Relaxed crystal structures

Ac4GeSe3 (I4/mmm), relaxed in r2SCAN:
{"group": "I4/mmm", "cell": {"a": 6.38, "c": 12.81}, "sites": [["Ac", "4c", 0, 0.5, 0], ["Ac", "4e", 0, 0, 0.2443], ["Ge", "2a", 0, 0, 0], ["Se", "2b", 0, 0, 0.5], ["Se", "4d", 0, 0.5, 0.25]]}

La4Ga3Ge (Pmm2), relaxed in r2SCAN:
{"group": "Pmm2", "cell": {"a": 4.216, "b": 4.581, "c": 11.538}, "sites": [["La", "1a", 0, 0, 0], ["La", "1b", 0, 0.5, 0.5025], ["La", "1c", 0.5, 0, 0.2806], ["La", "1d", 0.5, 0.5, 0.7839], ["Ga", "1a", 0, 0, 0.7088], ["Ga", "1b", 0, 0.5, 0.2101], ["Ga", "1c", 0.5, 0, 0.5736], ["Ge", "1d", 0.5, 0.5, 0.0719]]}

Y4Ga3Ge (Pmm2), relaxed in r2SCAN:
{"group": "Pmm2", "cell": {"a": 4.023, "b": 4.324, "c": 10.827}, "sites": [["Y", "1a", 0, 0, 0], ["Y", "1b", 0, 0.5, 0.5002], ["Y", "1c", 0.5, 0, 0.2798], ["Y", "1d", 0.5, 0.5, 0.7798], ["Ga", "1a", 0, 0, 0.7161], ["Ga", "1b", 0, 0.5, 0.2158], ["Ga", "1c", 0.5, 0, 0.5661], ["Ge", "1d", 0.5, 0.5, 0.0631]]}

Sr4In3Ge (Pmm2), relaxed in r2SCAN:
{"group": "Pmm2", "cell": {"a": 4.679, "b": 4.73, "c": 12.388}, "sites": [["Sr", "1a", 0, 0, 0], ["Sr", "1b", 0, 0.5, 0.4899], ["Sr", "1c", 0.5, 0, 0.2658], ["Sr", "1d", 0.5, 0.5, 0.7905], ["In", "1a", 0, 0, 0.7106], ["In", "1b", 0, 0.5, 0.201], ["In", "1c", 0.5, 0, 0.5641], ["Ge", "1d", 0.5, 0.5, 0.0638]]}

Sr4In3Ge (Amm2), relaxed in r2SCAN:
{"group": "Amm2", "cell": {"a": 9.381, "b": 4.706, "c": 12.439}, "sites": [["Sr", "2a", 0, 0, 0], ["Sr", "2b", 0.5, 0, -0.0009], ["Sr", "4c", 0.2293, 0, 0.2803], ["Ge", "2a", 0, 0, 0.7068], ["In", "2b", 0.5, 0, 0.7176], ["In", "4c", 0.243, 0, 0.5712]]}

Pd4Al3Ge (R3), relaxed in r2SCAN:
{"group": "R3", "cell": {"a": 6.923, "c": 8.427}, "sites": [["Pd", "3a", 0, 0, 0], ["Pd", "9b", 0.0302, 0.7673, 0.4711], ["Al", "9b", 0.1091, 0.401, 0.9031], ["Ge", "3a", 0, 0, 0.6979]]}

Y4GeTe3 (Cmmm), relaxed in r2SCAN:
{"group": "Cmmm", "cell": {"a": 8.719, "b": 12.226, "c": 4.291}, "sites": [["Y", "4g", 0.2767, 0, 0], ["Y", "4j", 0, 0.2665, 0.5], ["Ge", "2c", 0.5, 0, 0.5], ["Te", "2d", 0, 0, 0.5], ["Te", "4e", 0.25, 0.25, 0]]}

Y4GeTe3 (R-3m), relaxed in r2SCAN:
{"group": "R-3m", "cell": {"a": 4.293, "c": 42.98}, "sites": [["Ge", "3a", 0, 0, 0], ["Y", "6c", 0, 0, 0.1252], ["Te", "6c", 0, 0, 0.2513], ["Y", "6c", 0, 0, 0.3682], ["Te", "3b", 0, 0, 0.5]]}

Ac4GeSe3 (R-3m), relaxed in r2SCAN:
{"group": "R-3m", "cell": {"a": 4.54, "c": 44.101}, "sites": [["Ge", "3a", 0, 0, 0], ["Ac", "6c", 0, 0, 0.1266], ["Se", "6c", 0, 0, 0.2478], ["Ac", "6c", 0, 0, 0.3729], ["Se", "3b", 0, 0, 0.5]]}
